Relaxed surfaces of Y3AgGa3 (C2/m)

Miller indices refer to the conventional cell with roughly a = 10.9 Å, b = 4.4 Å, c = 14.3 Å, beta = 110.1°. A slab's termination, or an adsorbate's site, needn't be the most stable one. Unless it was free, the lattice is the bulk crystal's, which may come from another functional.

A (20-1) slab (4 Ag, 12 Ga and 12 Y atoms), relaxed in r2SCAN:
28
Lattice="4.4028 0 0 2.2014 13.4059 0 0 0 23.9752" pbc="T T F"
Y 2.202 8.319 7.811
Y 2.202 12.408 7.833
Ga 4.403 6.246 7.918
Y 4.403 3.076 8.02
Ga 2.202 1.029 8.446
Ga 4.402 10.373 8.355
Ag 2.202 5.233 8.735
Ag 4.403 8.196 9.931
Ga 4.403 12.39 10.046
Ga 2.202 2.977 10.21
Y 2.202 10.39 10.672
Y 4.403 0.943 10.804
Ga 2.202 7.271 10.891
Y 4.403 5.01 10.96
Y 4.402 8.211 13.015
Ga 2.201 5.951 13.084
Y 4.402 12.279 13.172
Y 2.201 2.832 13.303
Ga 2.2 10.244 13.765
Ga 4.402 0.832 13.929
Ag 4.403 5.025 14.044
Ag 2.201 7.989 15.24
Ga 2.201 12.193 15.53
Ga 4.403 2.848 15.62
Y 4.403 10.145 15.955
Y 2.201 0.814 16.142
Ga 4.403 6.975 16.057
Y 2.201 4.903 16.164

A (001) slab (2 Ag, 6 Ga and 6 Y atoms), relaxed in r2SCAN with the first 4 atoms held:
14
Lattice="4.4028 0 0 2.2014 5.3797 0 0 0 26.6388" pbc="T T F"
Ga 4.403 1.3 12.895
Y 4.403 4.386 12.938
Y 2.201 1.949 14.927
Ga 2.201 5.038 14.936
Y 2.201 3.917 7.785
Ag 2.201 0.638 8.147
Ga 4.403 1.89 8.33
Ga 4.403 3.973 9.866
Ag 2.201 5.159 10.666
Y 2.201 1.992 10.892
Ga 4.403 1.269 16.949
Y 4.403 4.297 16.917
Y 2.201 1.862 18.922
Ga 2.201 4.954 18.898

A (100) slab (6 Ag, 18 Ga and 18 Y atoms), relaxed in r2SCAN:
42
Lattice="4.4028 0 0 0 14.2729 0 0 0 30.3674" pbc="T T F"
Y 2.201 4.116 7.847
Ag 0 6.574 7.803
Ga 0 9 8.946
Ga 0 2.447 8.972
Y 2.201 0.369 9.144
Ga 0 4.918 9.903
Y 2.201 7.12 9.887
Y 2.201 10.815 10.418
Ga 0 12.925 10.387
Ga 0 1.156 11.212
Y 2.201 3.294 11.206
Ga 0 8.846 11.462
Y 2.201 13.766 12.502
Ag 0 11.365 12.593
Y 0 6.062 12.791
Ag 2.201 8.452 12.771
Ga 2.201 11.056 13.929
Y 0 2.267 14.107
Ga 2.201 4.4 14.081
Y 0 9.009 14.879
Ga 2.201 6.848 14.972
Ga 2.201 0.57 15.396
Y 0 12.682 15.489
Ga 2.201 3.018 16.286
Y 0 5.151 16.26
Ga 2.201 10.635 16.438
Y 0 1.356 17.577
Ag 2.201 13.239 17.596
Ag 0 10.326 17.774
Y 2.201 7.924 17.866
Ga 0 12.845 18.906
Y 2.201 4.124 19.162
Ga 0 6.262 19.156
Y 2.201 10.876 19.949
Ga 0 8.766 19.98
Y 2.201 0.298 20.481
Ga 0 2.5 20.465
Y 2.201 7.049 21.223
Ga 0 4.971 21.395
Ga 0 12.691 21.422
Y 2.201 3.302 22.52
Ag 0 0.844 22.565

A (10-1) slab (6 Ag, 18 Ga and 18 Y atoms), relaxed in r2SCAN:
42
Lattice="4.4028 0 0 0 14.6152 0 0 0 29.1397" pbc="T T F"
Ga 0 10.052 7.793
Y 2.201 12.175 7.945
Y 0 4.227 8.253
Ag 0 7.46 8.286
Ga 2.201 6.098 8.693
Ga 0 13.763 9.31
Y 2.201 1.147 9.577
Y 2.201 9.121 9.645
Ga 0 11.285 10.06
Ga 2.201 4.091 10.309
Ag 0 3.004 11.136
Y 0 6.264 11.116
Y 2.201 12.854 11.448
Ga 0 0.367 11.651
Ga 2.201 7.866 12.515
Y 0 9.995 12.783
Y 2.201 1.952 13.056
Ag 2.201 5.218 13.104
Ga 0 4.02 13.78
Ga 2.201 11.566 14.274
Y 0 13.642 14.489
Y 0 6.991 14.65
Ga 2.201 9.067 14.866
Ga 0 1.998 15.36
Ag 2.201 0.8 16.036
Y 2.201 4.066 16.083
Y 0 10.638 16.357
Ga 2.201 12.767 16.625
Ga 0 5.651 17.488
Y 2.201 7.779 17.692
Ag 0 3.014 18.004
Y 0 14.37 18.023
Ga 2.201 1.927 18.83
Ga 0 9.348 19.08
Y 2.201 11.512 19.495
Y 2.201 4.871 19.563
Ga 0 6.871 19.83
Ga 2.201 14.535 20.447
Y 0 1.791 20.887
Ag 0 13.173 20.854
Y 2.201 8.458 21.195
Ga 0 10.581 21.347
